Relaxed point defects in HfTaN3 (Pnma)

Each is one defect in a periodic cell, named by the atoms that it adds and removes. Nearby atoms may have rearranged, and its site needn't be the most stable one. Unless it was free, the lattice is the bulk crystal's, which may come from another functional.

Al in place of one Hf atom (AlHf23N72Ta24, charge -1), loosely relaxed in r2SCAN:
120
Lattice="5.7125 -9.2228 0 5.7125 9.2228 0 0 0 12.0294" pbc="T T T"
Ta 4.244 -3.847 0.602
Ta 4.294 -0.781 0.585
Ta 9.988 -0.757 0.622
Ta 4.293 2.319 0.585
Ta 9.987 2.297 0.62
Ta 4.244 5.386 0.603
N 6.472 -6.965 0.762
N 6.431 -3.863 0.763
N 6.454 -0.769 0.764
N 0.76 -0.713 0.767
N 6.454 2.308 0.764
N 6.431 5.403 0.766
N 3.027 -2.288 1.226
N 8.713 -2.321 1.209
N 3.078 0.768 1.186
N 8.751 0.768 1.242
N 3.029 3.825 1.23
N 8.713 3.858 1.207
Al 1.378 0.762 2.106
Hf 6.587 -5.477 2.471
Hf 6.606 -2.338 2.453
Hf 6.638 0.768 2.465
Hf 6.606 3.874 2.453
Hf 6.586 7.01 2.475
N 4.84 -6.84 2.584
N 4.876 -3.834 2.603
N 4.899 -0.77 2.596
N 10.553 -0.846 2.587
N 4.899 2.306 2.596
N 4.877 5.371 2.605
N 7.728 -3.891 3.412
N 7.749 -0.789 3.414
N 1.995 -0.65 3.383
N 1.992 2.181 3.382
N 7.749 2.325 3.414
N 7.729 5.426 3.412
Hf 3.74 -2.29 3.546
Hf 9.588 0.768 3.523
Hf 3.741 3.828 3.545
Hf 3.723 -5.36 3.568
Hf 9.435 -2.326 3.569
Hf 3.753 0.768 3.591
N 5.882 -5.395 4.787
N 5.887 -2.312 4.791
N 5.885 0.769 4.778
N 5.887 3.849 4.79
N 5.882 6.931 4.787
N 5.794 -8.455 4.931
N 3.584 -3.836 5.249
N 3.58 -0.776 5.237
N 3.579 2.316 5.235
N 3.583 5.376 5.25
N 9.297 -0.787 5.253
N 9.298 2.326 5.252
Ta 7.074 -6.943 5.392
Ta 7.104 -3.855 5.422
Ta 7.119 -0.769 5.405
Ta 1.363 -0.743 5.394
Ta 7.118 2.307 5.404
Ta 7.104 5.391 5.422
Ta 4.301 -5.382 6.619
Ta 4.295 -2.306 6.599
Ta 4.304 0.769 6.613
Ta 10.018 0.769 6.591
Ta 4.295 3.845 6.599
Ta 4.302 6.92 6.62
N 7.818 -5.387 6.779
N 2.106 -2.299 6.779
N 7.82 -2.307 6.784
N 2.112 0.769 6.77
N 7.823 0.769 6.771
N 7.82 3.843 6.784
N 5.53 -3.842 7.24
N 5.519 -0.766 7.242
N 5.518 2.306 7.241
N 5.529 5.381 7.24
N 5.517 -6.901 7.272
N 5.518 8.44 7.272
Hf 1.94 -0.778 8.45
Hf 1.939 2.317 8.448
Hf 7.658 -3.842 8.466
Hf 7.658 -0.768 8.459
Hf 7.656 2.307 8.459
Hf 7.657 5.381 8.467
N 3.655 -5.373 8.625
N 3.662 -2.31 8.611
N 9.368 -2.31 8.625
N 3.661 0.77 8.608
N 9.367 0.77 8.62
N 3.662 3.851 8.611
N 6.518 -5.373 9.44
N 6.521 -2.305 9.43
N 0.802 0.77 9.406
N 6.519 0.77 9.421
N 6.52 3.845 9.43
N 6.518 6.914 9.44
Hf 4.788 -6.917 9.579
Hf 4.8 -3.843 9.586
Hf 4.798 -0.77 9.569
Hf 10.501 -0.767 9.58
Hf 4.798 2.309 9.569
Hf 4.8 5.382 9.587
N 2.679 -3.835 10.805
N 8.394 -3.848 10.806
N 2.68 -0.768 10.776
N 8.382 -0.766 10.795
N 2.682 2.309 10.775
N 8.382 2.306 10.795
N 4.975 -5.395 11.282
N 4.978 -2.31 11.266
N 4.985 0.769 11.261
N 10.681 0.769 11.263
N 4.978 3.848 11.268
N 4.977 6.935 11.284
Ta 7.166 -2.31 11.443
Ta 1.448 0.772 11.364
Ta 7.166 0.77 11.423
Ta 7.166 3.85 11.442
Ta 7.152 -5.39 11.453
Ta 1.442 -2.294 11.455

Al in place of one Hf atom (AlHf23N72Ta24, charge +1), loosely relaxed in r2SCAN:
120
Lattice="5.7125 -9.2228 0 5.7125 9.2228 0 0 0 12.0294" pbc="T T T"
Ta 9.781 2.292 0.522
Ta 4.276 -3.845 0.596
Ta 4.28 -0.773 0.595
Ta 10.024 -0.758 0.603
Ta 4.251 2.311 0.573
Ta 4.24 5.39 0.606
N 0.782 -0.789 0.74
N 6.433 2.304 0.748
N 6.43 5.383 0.749
N 6.452 -3.83 0.774
N 6.453 -0.751 0.754
N 3.038 -2.291 1.217
N 8.732 -2.304 1.199
N 8.744 0.741 1.244
N 2.982 0.766 1.174
N 2.952 3.832 1.214
N 8.675 3.888 1.199
N 5.93 -7.199 1.441
Al 1.337 0.63 2.195
N 4.942 -6.82 2.484
Hf 6.623 -5.37 2.549
Hf 6.625 -2.292 2.457
Hf 6.636 0.784 2.461
Hf 6.621 3.863 2.451
Hf 6.61 6.967 2.455
N 4.893 -3.816 2.599
N 10.598 -0.813 2.573
N 4.9 -0.747 2.585
N 4.887 2.311 2.581
N 4.89 5.363 2.589
N 7.773 -3.822 3.426
N 7.777 -0.76 3.408
N 2.023 -0.695 3.394
N 2.034 2.219 3.417
N 7.795 2.321 3.392
N 7.757 5.412 3.404
Hf 3.753 -2.282 3.549
Hf 3.752 -5.345 3.567
Hf 9.47 -2.32 3.568
Hf 9.58 0.734 3.556
Hf 3.763 0.783 3.606
Hf 3.765 3.829 3.577
N 5.907 -5.368 4.762
N 5.9 -2.293 4.784
N 5.906 0.784 4.771
N 5.91 3.842 4.778
N 5.894 6.918 4.777
N 5.821 -8.457 4.906
N 3.603 -3.844 5.23
N 3.601 -0.768 5.243
N 9.318 -0.777 5.239
N 9.342 2.326 5.216
N 3.621 2.315 5.26
N 3.61 5.374 5.256
Ta 7.107 -6.936 5.381
Ta 7.131 -3.836 5.43
Ta 7.127 -0.76 5.403
Ta 1.374 -0.745 5.392
Ta 7.149 2.314 5.404
Ta 7.12 5.39 5.413
Ta 4.331 -5.381 6.623
Ta 4.31 -2.3 6.586
Ta 4.322 0.775 6.615
Ta 10.05 0.769 6.597
Ta 4.319 3.838 6.613
Ta 4.314 6.912 6.61
N 7.833 -5.381 6.767
N 2.12 -2.308 6.768
N 7.833 -2.297 6.776
N 2.129 0.769 6.756
N 7.849 0.78 6.767
N 7.848 3.839 6.782
N 5.543 -3.839 7.232
N 5.537 -0.762 7.249
N 5.541 -6.9 7.261
N 5.552 2.309 7.257
N 5.545 5.375 7.251
N 5.534 8.435 7.261
Hf 7.656 -3.837 8.448
Hf 1.944 -0.786 8.424
Hf 1.943 2.315 8.421
Hf 7.668 -0.764 8.455
Hf 7.702 2.307 8.457
Hf 7.671 5.373 8.461
N 3.683 -5.388 8.634
N 3.675 -2.312 8.601
N 9.375 -2.316 8.614
N 3.666 0.79 8.616
N 9.394 0.777 8.617
N 3.664 3.829 8.624
N 6.534 -5.367 9.423
N 6.521 -2.299 9.43
N 0.83 0.76 9.382
N 6.534 0.781 9.428
N 6.537 3.833 9.441
N 6.524 6.905 9.432
Hf 4.842 2.307 9.544
Hf 4.858 -6.931 9.592
Hf 4.805 -3.844 9.573
Hf 4.799 -0.768 9.55
Hf 10.514 -0.769 9.556
Hf 4.808 5.379 9.567
N 2.667 -0.787 10.725
N 2.698 -3.852 10.796
N 8.37 -3.829 10.768
N 8.385 -0.757 10.787
N 8.412 2.301 10.83
N 2.566 2.298 10.948
N 10.732 0.756 11.244
N 5.052 -5.428 11.338
N 4.971 -2.288 11.274
N 4.951 0.775 11.257
N 4.942 3.835 11.266
N 4.963 6.897 11.271
Ta 7.225 -5.273 11.431
Ta 7.148 -2.259 11.442
Ta 1.497 0.644 11.354
Ta 7.138 0.764 11.42
Ta 7.143 6.869 11.437
Ta 7.14 3.849 11.451

Bi in place of one Ta atom (BiHf24N72Ta23), loosely relaxed in r2SCAN:
120
Lattice="5.7125 -9.2228 0 5.7125 9.2228 0 0 0 12.0294" pbc="T T T"
Ta 4.258 -3.843 0.608
Ta 4.298 -0.778 0.612
Ta 9.953 -0.772 0.595
Ta 4.298 2.317 0.61
Ta 9.955 2.311 0.598
Ta 4.259 5.38 0.605
N 6.409 -6.867 0.815
N 6.451 -3.845 0.762
N 0.696 -0.817 0.815
N 6.457 -0.767 0.765
N 6.457 2.306 0.763
N 6.451 5.384 0.762
N 8.736 -2.316 1.233
N 8.738 0.768 1.238
N 8.736 3.853 1.234
N 3.053 -2.307 1.253
N 3.091 0.767 1.283
N 3.051 3.844 1.25
Hf 6.614 -5.379 2.473
Hf 6.628 -2.308 2.455
Hf 0.885 0.768 2.464
Hf 6.622 0.769 2.458
Hf 6.626 3.846 2.454
Hf 6.615 6.916 2.471
N 4.884 -6.919 2.615
N 4.907 -3.851 2.605
N 4.917 -0.777 2.612
N 10.595 -0.769 2.613
N 4.916 2.313 2.611
N 4.906 5.387 2.605
N 7.763 -3.84 3.42
N 2.044 -0.766 3.418
N 7.756 -0.769 3.417
N 2.044 2.302 3.418
N 7.756 2.306 3.416
N 7.762 5.376 3.42
Hf 3.758 -5.381 3.572
Hf 3.765 -2.31 3.565
Hf 9.47 -2.305 3.573
Hf 3.767 0.769 3.563
Hf 9.467 0.768 3.565
Hf 3.766 3.847 3.564
N 5.88 -8.455 4.771
N 5.887 -5.376 4.778
N 5.889 -2.31 4.791
N 5.887 0.769 4.786
N 5.889 3.846 4.791
N 5.885 6.913 4.778
N 3.603 -0.774 5.247
N 3.603 2.313 5.247
N 3.601 -3.845 5.253
N 9.3 -0.767 5.255
N 9.301 2.304 5.255
N 3.6 5.382 5.254
Ta 7.111 -6.919 5.4
Ta 7.117 -3.842 5.421
Ta 1.398 -0.767 5.4
Ta 7.11 -0.77 5.422
Ta 7.11 2.307 5.421
Ta 7.116 5.38 5.42
Ta 4.312 -5.379 6.609
Ta 4.318 -2.306 6.606
Ta 4.311 0.768 6.601
Ta 10.011 0.768 6.599
Ta 4.317 3.842 6.606
Ta 4.311 6.916 6.611
N 2.122 0.768 6.735
N 7.827 -5.38 6.769
N 2.115 -2.306 6.769
N 7.827 -2.308 6.778
N 7.823 0.768 6.778
N 7.827 3.843 6.778
N 5.537 -6.913 7.217
N 5.542 -3.848 7.243
N 5.537 -0.767 7.24
N 5.537 2.305 7.239
N 5.541 5.386 7.243
N 5.536 8.451 7.22
Hf 1.935 -0.778 8.41
Hf 1.935 2.315 8.41
Hf 7.662 -3.84 8.46
Hf 7.655 -0.768 8.464
Hf 7.656 2.305 8.463
Hf 7.663 5.376 8.458
N 3.666 -5.382 8.613
N 3.668 -2.321 8.601
N 9.377 -2.303 8.614
N 3.64 0.769 8.607
N 9.37 0.77 8.607
N 3.668 3.86 8.602
N 0.772 0.769 9.296
N 6.526 -5.384 9.428
N 6.52 -2.303 9.427
N 6.513 0.77 9.432
N 6.521 3.841 9.427
N 6.525 6.921 9.427
Hf 4.803 -6.923 9.568
Hf 4.804 -3.85 9.575
Hf 4.782 -0.775 9.583
Hf 10.513 -0.762 9.571
Hf 4.783 2.311 9.579
Hf 4.805 5.387 9.574
N 2.672 -3.847 10.799
N 8.384 -3.836 10.8
N 2.789 -0.89 10.776
N 8.386 -0.766 10.794
N 8.388 2.306 10.796
N 2.791 2.426 10.78
N 4.966 -5.382 11.261
N 4.991 -2.32 11.274
N 4.971 0.769 11.279
N 10.634 0.77 11.263
N 4.99 3.856 11.272
N 4.967 6.918 11.262
Ta 7.146 -5.348 11.435
Ta 7.162 -2.299 11.43
Bi 1.546 0.767 11.422
Ta 7.156 0.768 11.43
Ta 7.161 3.839 11.43
Ta 7.145 6.886 11.432

Bi in place of one Ta atom (BiHf24N72Ta23, charge +2), loosely relaxed in r2SCAN:
120
Lattice="5.7125 -9.2228 0 5.7125 9.2228 0 0 0 12.0294" pbc="T T T"
N 5.747 -7.927 0.335
Ta 4.308 -3.862 0.62
Ta 4.325 -0.82 0.625
Ta 9.998 -0.771 0.629
Ta 4.342 2.328 0.585
Ta 9.689 2.308 0.65
Ta 4.262 5.394 0.591
N 6.484 -3.833 0.796
N 0.747 -1.016 0.783
N 6.461 -0.763 0.776
N 6.46 2.315 0.772
N 6.447 5.349 0.762
N 8.752 -2.292 1.226
N 3.032 0.771 1.246
N 2.93 3.811 1.187
N 3.105 -2.316 1.266
N 8.666 0.736 1.305
N 8.691 3.921 1.278
Hf 0.869 0.682 2.386
N 4.96 -6.849 2.522
Hf 6.634 -2.269 2.483
Hf 6.626 0.782 2.484
Hf 6.628 3.852 2.462
Hf 6.613 6.884 2.462
Hf 6.626 -5.284 2.56
N 4.918 -3.827 2.626
N 4.915 -0.74 2.616
N 10.611 -0.744 2.619
N 4.897 2.325 2.596
N 4.883 5.375 2.59
N 2.022 2.297 3.344
N 7.773 -3.803 3.443
N 2.032 -0.769 3.408
N 7.773 -0.752 3.442
N 7.772 2.325 3.434
N 7.765 5.382 3.44
Hf 3.767 -5.354 3.594
Hf 3.765 -2.291 3.561
Hf 9.483 -2.28 3.59
Hf 3.736 0.789 3.559
Hf 9.491 0.807 3.598
Hf 3.764 3.849 3.573
N 5.885 -8.445 4.762
N 5.906 -5.355 4.769
N 5.892 -2.286 4.799
N 5.893 0.792 4.801
N 5.887 3.854 4.803
N 5.881 6.922 4.785
N 3.596 -0.751 5.24
N 3.58 2.319 5.219
N 3.609 -3.838 5.264
N 9.317 -0.739 5.27
N 9.336 2.325 5.254
N 3.607 5.402 5.26
Ta 7.104 -6.914 5.374
Ta 7.132 -3.82 5.45
Ta 1.393 -0.755 5.387
Ta 7.117 -0.748 5.441
Ta 7.119 2.322 5.433
Ta 7.118 5.392 5.434
Ta 4.33 -5.366 6.63
Ta 4.324 -2.295 6.587
Ta 4.309 0.78 6.597
Ta 10.033 0.781 6.636
Ta 4.321 3.86 6.599
Ta 4.32 6.934 6.615
N 7.832 -5.375 6.761
N 2.118 -2.288 6.768
N 7.832 -2.287 6.783
N 2.111 0.784 6.754
N 7.843 0.793 6.804
N 7.843 3.852 6.798
N 5.558 -6.902 7.237
N 5.559 -3.834 7.242
N 5.536 -0.749 7.242
N 5.525 2.319 7.24
N 5.545 5.399 7.251
N 5.548 8.471 7.252
Hf 7.655 -3.815 8.448
Hf 1.943 -0.784 8.392
Hf 1.929 2.344 8.397
Hf 7.674 -0.743 8.476
Hf 7.687 2.317 8.475
Hf 7.68 5.383 8.465
N 3.688 -5.381 8.644
N 3.68 -2.326 8.592
N 9.386 -2.283 8.611
N 3.64 0.779 8.619
N 3.663 3.873 8.595
N 9.398 0.793 8.656
N 6.53 -5.353 9.428
N 6.528 -2.278 9.434
N 0.771 0.771 9.415
N 6.514 0.791 9.44
N 6.522 3.853 9.427
N 6.524 6.93 9.434
Hf 4.806 2.327 9.543
Hf 4.818 5.394 9.55
Hf 4.837 -6.889 9.624
Hf 4.81 -3.83 9.593
Hf 4.804 -0.772 9.551
Hf 10.528 -0.777 9.586
N 2.862 -0.992 10.721
N 2.706 -3.87 10.808
N 8.37 -3.799 10.761
N 8.388 -0.733 10.803
N 8.368 2.316 10.823
N 2.822 2.495 10.761
N 4.927 6.866 11.248
N 5.019 -2.324 11.29
Bi 1.876 0.722 11.344
N 4.947 0.775 11.288
N 4.98 3.859 11.276
N 5.06 -5.449 11.378
Ta 7.261 -5.242 11.417
Ta 7.125 0.78 11.43
N 10.552 0.797 11.351
Ta 7.149 3.858 11.417
Ta 7.119 6.858 11.447
Ta 7.157 -2.246 11.455

Sc in place of one Hf atom (Hf23N72ScTa24, charge +1), loosely relaxed in r2SCAN:
120
Lattice="5.7125 -9.2228 0 5.7125 9.2228 0 0 0 12.0294" pbc="T T T"
Ta 4.298 -6.916 0.629
Ta 4.269 -3.85 0.6
Ta 4.28 -0.782 0.572
Ta 9.991 -0.766 0.614
Ta 4.286 2.302 0.582
Ta 4.281 5.393 0.573
N 6.469 -0.757 0.745
N 6.471 2.304 0.738
N 6.468 5.367 0.739
N 6.508 -6.888 0.815
N 6.464 -3.847 0.777
N 0.752 -0.797 0.753
N 3.044 -2.329 1.228
N 8.742 -2.292 1.22
N 3.08 0.752 1.226
N 8.759 0.782 1.245
N 8.749 3.832 1.232
N 3.063 3.858 1.25
Hf 6.63 -2.309 2.437
Hf 6.648 0.772 2.418
Hf 6.65 3.846 2.411
Hf 6.631 6.939 2.436
Hf 6.622 -5.368 2.459
Sc 0.914 0.741 2.478
N 4.921 -6.895 2.628
N 4.92 -3.868 2.606
N 4.93 -0.828 2.574
N 10.616 -0.772 2.602
N 4.924 2.304 2.583
N 4.933 5.441 2.571
N 7.761 -3.842 3.419
N 2.056 -0.79 3.433
N 7.761 -0.764 3.418
N 7.748 2.308 3.423
N 7.76 5.375 3.418
Hf 3.78 0.692 3.466
Hf 3.805 3.918 3.473
Hf 3.755 -5.387 3.572
Hf 3.772 -2.337 3.569
Hf 9.48 -2.278 3.564
Hf 9.494 0.777 3.557
N 2.236 2.315 3.598
N 5.845 -8.475 4.836
N 5.865 -5.364 4.792
N 5.891 -2.315 4.799
N 5.829 0.755 4.775
N 3.167 2.31 4.842
N 5.828 3.856 4.774
N 5.883 6.921 4.808
N 3.611 -0.805 5.246
N 3.602 5.415 5.242
N 3.59 -3.859 5.264
N 9.301 -0.756 5.26
N 9.287 2.31 5.268
Ta 7.141 -3.841 5.429
Ta 1.424 -0.775 5.418
Ta 7.1 -0.767 5.398
Ta 7.07 2.304 5.415
Ta 7.096 5.381 5.4
Ta 6.9 -6.924 5.549
Ta 4.275 -5.376 6.611
Ta 4.292 -2.35 6.615
Ta 10.007 -2.262 6.615
Ta 4.324 0.664 6.603
Ta 9.991 0.76 6.604
Ta 4.319 3.943 6.604
N 7.856 -5.367 6.792
N 2.104 -2.326 6.778
N 7.816 -2.287 6.777
N 2.149 0.753 6.791
N 7.793 0.774 6.777
N 7.788 3.836 6.779
N 5.401 2.306 7.043
N 5.561 -6.914 7.234
N 5.533 -3.853 7.252
N 5.5 -0.773 7.271
N 5.499 5.38 7.268
N 5.528 8.46 7.265
Hf 7.668 -3.845 8.483
Hf 1.952 -0.766 8.488
Hf 7.665 -0.768 8.471
Hf 2.003 2.301 8.489
Hf 7.712 2.305 8.478
Hf 7.666 5.377 8.47
N 3.679 -5.393 8.607
N 3.665 -2.316 8.617
N 9.376 -2.301 8.617
N 3.682 0.763 8.629
N 9.392 0.781 8.612
N 3.681 3.846 8.628
N 6.544 -5.387 9.441
N 6.531 -2.299 9.431
N 6.527 0.793 9.4
N 6.525 3.818 9.403
N 6.529 6.907 9.431
N 0.831 0.774 9.456
Hf 4.837 -6.919 9.6
Hf 4.812 -3.849 9.583
Hf 4.804 -0.773 9.584
Hf 10.521 -0.767 9.586
Hf 4.807 2.303 9.594
Hf 4.806 5.381 9.583
N 2.7 -3.859 10.78
N 8.408 -3.836 10.809
N 2.7 -0.777 10.813
N 8.404 -0.757 10.779
N 2.707 2.305 10.823
N 8.41 2.303 10.774
N 4.994 -5.398 11.28
N 4.992 -2.329 11.269
N 4.996 0.763 11.256
N 10.71 0.786 11.299
N 4.988 3.846 11.26
N 4.98 6.928 11.266
Ta 7.186 -5.384 11.445
Ta 1.46 -2.315 11.435
Ta 7.179 -2.301 11.44
Ta 7.183 0.771 11.408
Ta 7.186 3.838 11.41
Ta 1.463 0.76 11.495

Sc in place of one Hf atom (Hf47N144ScTa48, charge -1), loosely relaxed in r2SCAN:
240
Lattice="-11.425 -9.2228 0 11.425 -9.2228 0 0 -9.2228 12.0294" pbc="T T T"
Ta -1.447 -16.136 0.61
Ta -7.167 -13.064 0.598
Ta -1.455 -13.064 0.597
Ta 4.258 -13.067 0.598
Ta -7.17 -9.99 0.596
Ta -1.455 -9.99 0.597
Ta 4.259 -9.991 0.599
Ta 9.978 -9.995 0.611
Ta -7.169 -6.918 0.596
Ta -1.455 -6.919 0.597
Ta 4.26 -6.918 0.599
Ta -1.455 -3.844 0.597
N 0.738 -16.113 0.748
N -10.686 -10.018 0.748
N -4.975 -13.063 0.77
N 0.74 -13.063 0.765
N 6.449 -13.068 0.77
N -4.977 -9.99 0.77
N 0.738 -9.991 0.768
N 6.452 -9.991 0.771
N -4.977 -6.919 0.77
N 0.738 -6.918 0.768
N 6.452 -6.918 0.771
N 0.74 -3.845 0.764
N -2.688 -14.597 1.222
N 3.036 -14.601 1.227
N -8.389 -11.531 1.227
N -2.683 -11.526 1.227
N 3.033 -11.528 1.229
N 8.737 -11.535 1.222
N -8.371 -8.454 1.21
N -2.682 -8.455 1.228
N 3.032 -8.454 1.23
N 8.75 -8.454 1.238
N -2.683 -5.383 1.227
N 3.033 -5.381 1.229
Sc 0.9 -17.677 2.467
Hf -4.815 -14.602 2.453
Hf 0.899 -14.627 2.452
Hf 6.61 -14.605 2.454
Hf -10.526 -11.504 2.453
Hf -4.815 -11.527 2.454
Hf 0.899 -11.535 2.452
Hf 6.61 -11.53 2.453
Hf -4.82 -8.454 2.457
Hf 0.9 -8.454 2.454
Hf 6.619 -8.455 2.456
Hf 0.9 -5.374 2.452
N -0.827 -19.239 2.598
N -0.827 -16.115 2.598
N 4.894 -16.141 2.605
N -6.527 -13.066 2.604
N -0.815 -13.062 2.601
N 4.897 -13.065 2.604
N -6.531 -9.991 2.605
N -0.816 -9.991 2.602
N 4.898 -9.991 2.603
N -0.815 -6.918 2.602
N 4.898 -6.917 2.603
N -0.815 -3.847 2.601
N 2.045 -19.231 3.433
N -3.67 -16.137 3.418
N 2.045 -16.123 3.433
N -9.386 -13.063 3.418
N -3.674 -13.063 3.419
N 2.038 -13.068 3.418
N 7.751 -13.069 3.419
N -3.673 -9.991 3.42
N 2.04 -9.993 3.419
N 7.755 -9.995 3.418
N -3.673 -6.918 3.42
N 2.04 -6.916 3.419
Hf -1.931 -17.677 3.557
Hf 3.736 -17.677 3.56
Hf -7.668 -14.602 3.57
Hf -1.958 -14.597 3.569
Hf 3.754 -14.604 3.573
Hf -7.671 -11.527 3.574
Hf -1.956 -11.527 3.57
Hf 3.757 -11.529 3.57
Hf 9.467 -11.535 3.569
Hf -1.956 -8.455 3.57
Hf 3.757 -8.454 3.57
Hf -1.956 -5.382 3.57
N 0.167 -20.755 4.799
N 0.153 -17.677 4.839
N -5.538 -14.603 4.79
N 0.166 -14.6 4.799
N 5.884 -14.604 4.791
N -5.541 -11.528 4.792
N 0.172 -11.528 4.791
N 5.886 -11.529 4.79
N -5.537 -8.454 4.793
N 0.172 -8.454 4.791
N 5.886 -8.454 4.786
N 0.172 -5.381 4.791
N -2.119 -19.219 5.253
N 3.6 -19.211 5.26
N -7.833 -16.141 5.256
N -2.119 -16.136 5.253
N 3.6 -16.144 5.26
N -7.832 -13.066 5.257
N -2.121 -13.061 5.257
N 3.593 -13.066 5.257
N 9.304 -13.071 5.257
N -2.12 -9.99 5.256
N 3.592 -9.991 5.256
N -2.12 -6.919 5.256
Ta 1.398 -19.212 5.412
Ta -4.306 -16.142 5.42
Ta 1.399 -16.142 5.412
Ta 7.115 -16.14 5.426
Ta -10.023 -13.064 5.423
Ta -4.31 -13.064 5.425
Ta 1.402 -13.068 5.422
Ta 7.115 -13.068 5.425
Ta -4.31 -9.991 5.426
Ta 1.403 -9.991 5.426
Ta 7.119 -9.989 5.42
Ta 1.403 -6.918 5.426
Ta -1.402 -20.75 6.611
Ta -7.115 -17.677 6.614
Ta -1.399 -17.678 6.608
Ta 4.309 -17.677 6.607
Ta -7.115 -14.604 6.613
Ta -1.402 -14.604 6.611
Ta 4.31 -14.607 6.611
Ta 10.022 -14.603 6.613
Ta -7.115 -11.525 6.611
Ta -1.403 -11.529 6.613
Ta 4.31 -11.528 6.613
Ta -1.401 -8.455 6.615
N 2.121 -20.75 6.778
N -3.59 -17.677 6.776
N 2.124 -17.677 6.778
N -9.305 -14.604 6.78
N -3.592 -14.604 6.777
N 2.121 -14.604 6.778
N 7.833 -14.603 6.782
N -3.592 -11.528 6.782
N 2.12 -11.528 6.78
N 7.833 -11.528 6.777
N -3.59 -8.454 6.784
N 2.12 -8.455 6.784
N -0.172 -22.29 7.248
N -5.884 -19.213 7.244
N 5.545 -19.215 7.249
N -5.884 -16.141 7.244
N 5.546 -16.14 7.249
N -5.884 -13.067 7.245
N -0.172 -13.064 7.248
N 5.541 -13.065 7.245
N -0.171 -9.991 7.248
N -0.171 -6.918 7.248
N -0.177 -19.218 7.259
N -0.177 -16.137 7.259
Hf 1.956 -22.288 8.464
Hf -3.757 -19.213 8.463
Hf 1.953 -19.214 8.46
Hf -9.47 -16.143 8.475
Hf -3.757 -16.142 8.463
Hf 1.954 -16.14 8.46
Hf 7.666 -16.139 8.467
Hf -3.757 -13.067 8.465
Hf 1.956 -13.066 8.464
Hf 7.668 -13.065 8.465
Hf -3.759 -9.993 8.468
Hf 1.954 -9.988 8.475
N -2.043 -20.753 8.617
N 3.672 -20.749 8.616
N -7.753 -17.677 8.617
N -2.043 -17.677 8.62
N 3.673 -17.677 8.617
N -7.753 -14.601 8.615
N -2.043 -14.601 8.617
N 3.672 -14.605 8.616
N 9.386 -14.606 8.618
N -2.039 -11.526 8.618
N 3.672 -11.53 8.616
N -2.039 -8.455 8.623
N 0.815 -23.825 9.433
N 0.815 -20.752 9.433
N -4.898 -20.75 9.429
N -4.895 -17.677 9.427
N 0.816 -17.677 9.432
N 6.527 -17.677 9.435
N -4.898 -14.605 9.429
N 0.816 -14.602 9.433
N 6.527 -14.6 9.433
N -4.898 -11.532 9.433
N 0.814 -11.529 9.433
N 0.815 -8.454 9.45
Hf -0.901 -22.288 9.581
Hf -6.613 -19.214 9.582
Hf -0.901 -19.214 9.579
Hf 4.813 -19.214 9.581
Hf -6.613 -16.141 9.582
Hf -0.901 -16.14 9.579
Hf 4.813 -16.141 9.581
Hf 10.526 -16.14 9.59
Hf -6.613 -13.066 9.583
Hf -0.901 -13.066 9.581
Hf 4.811 -13.066 9.583
Hf -0.899 -9.992 9.59
N -3.035 -22.286 10.804
N 2.687 -22.282 10.804
N -8.737 -19.214 10.808
N -3.033 -19.214 10.806
N 2.684 -19.212 10.807
N 8.392 -19.214 10.805
N -8.737 -16.141 10.809
N -3.032 -16.14 10.806
N 2.684 -16.142 10.807
N 8.392 -16.141 10.806
N -3.035 -13.068 10.804
N 2.687 -13.072 10.805
N -0.744 -23.818 11.264
N -6.446 -20.755 11.262
N -0.739 -20.75 11.265
N 4.977 -20.749 11.268
N -6.441 -17.677 11.257
N -0.738 -17.678 11.265
N 4.976 -17.678 11.268
N 10.684 -17.678 11.283
N -6.446 -14.6 11.262
N -0.739 -14.605 11.265
N 4.977 -14.606 11.268
N -0.744 -11.536 11.264
Ta 1.455 -23.829 11.434
Ta -4.259 -20.751 11.436
Ta 1.456 -20.751 11.436
Ta 7.169 -20.751 11.439
Ta -4.258 -17.677 11.436
Ta 1.455 -17.677 11.436
Ta 7.168 -17.677 11.437
Ta -4.259 -14.603 11.436
Ta 1.456 -14.604 11.436
Ta 7.169 -14.604 11.439
Ta 1.455 -11.525 11.434
Ta -9.982 -17.678 11.482
